Relaxed point defects in HgAg7Te2SO8As (P21)

Each is one defect in a periodic cell, named by the atoms that it adds and removes. Nearby atoms may have rearranged, and its site needn't be the most stable one. Unless it was free, the lattice is the bulk crystal's, which may come from another functional.

One Ag vacancy (Ag27As4Hg4O32S4Te8), relaxed in r2SCAN:
79
Lattice="8.713 0 -8.6438 -0.119 8.7344 -8.7628 0.119 8.7344 8.7628" pbc="T T T"
O 6.71 8.911 -15.279
As 7.544 9.851 -14.129
O 8.492 8.747 -13.225
O 6.556 10.82 -13.202
Ag 5.208 10.535 -11.139
O 8.661 6.408 -10.982
O 6.221 8.415 -10.651
O 4.442 6.775 -10.572
Ag 2.459 9.023 -10.014
S 5.372 7.594 -9.735
Te 7.176 11.612 -9.381
Te 7.114 2.919 -9.348
Ag 8.623 5.282 -8.92
O 6.201 6.745 -8.877
O 4.538 8.533 -8.918
Ag 8.638 13.995 -8.925
O 2.4 11.113 -8.548
O 4.071 12.896 -8.525
Te 1.482 7.283 -8.005
S 3.254 11.95 -7.703
Ag 6.101 4.714 -7.386
Ag 6.136 13.407 -7.444
O 4.193 11.131 -6.887
O 2.421 12.773 -6.765
Ag 7.977 6.878 -6.569
Ag 7.881 15.611 -6.578
Ag 4.527 8.771 -6.492
O 6.823 8.876 -6.517
O -0.029 10.75 -6.415
Hg 8.742 13.005 -6.312
Ag 3.416 6.164 -6.236
Ag 1.869 8.678 -5.641
As 7.619 9.839 -5.361
Te 5.802 14.649 -4.956
Te 5.867 5.984 -4.91
Ag 4.664 3.503 -4.791
Ag 4.532 12.206 -4.726
O 8.571 8.739 -4.45
O 6.606 10.782 -4.436
O 0.129 4.375 -4.163
O 2.06 6.436 -4.207
O 0.162 13.095 -4.182
O 2.081 15.168 -4.175
Ag 4.089 16.605 -3.909
Ag 4.09 7.858 -3.834
Te 2.885 1.6 -3.711
Te 2.888 10.288 -3.631
As 1.072 5.489 -3.26
As 1.084 14.202 -3.256
Ag 6.902 4.252 -2.988
Ag 6.859 12.905 -3.025
Hg 0.047 8.652 -2.278
Ag 4.21 4.423 -2.158
O 8.758 6.359 -2.228
Hg 8.759 8.625 -2.184
Ag 5.251 10.51 -2.221
Ag 0.812 2.507 -2.052
O 1.894 4.541 -2.107
Ag 4.215 13.129 -2.082
O 1.895 13.271 -2.082
O 6.35 8.388 -1.957
Ag 0.924 11.204 -1.985
O 4.56 6.775 -1.78
S 5.512 7.6 -0.973
O 6.377 6.732 -0.159
O 4.76 8.572 -0.162
O 2.455 11.159 0.226
Ag 0.083 0.89 0.294
Ag 0.197 9.656 0.31
O 4.125 12.942 0.301
Te 1.616 7.32 0.65
S 3.29 11.98 1.092
O 4.219 11.148 1.915
O 2.461 12.801 2.044
Ag 4.613 8.771 2.185
Hg 0.091 4.276 2.306
O 0.051 10.749 2.373
Ag 3.485 6.189 2.457
Ag 1.939 8.605 3.091
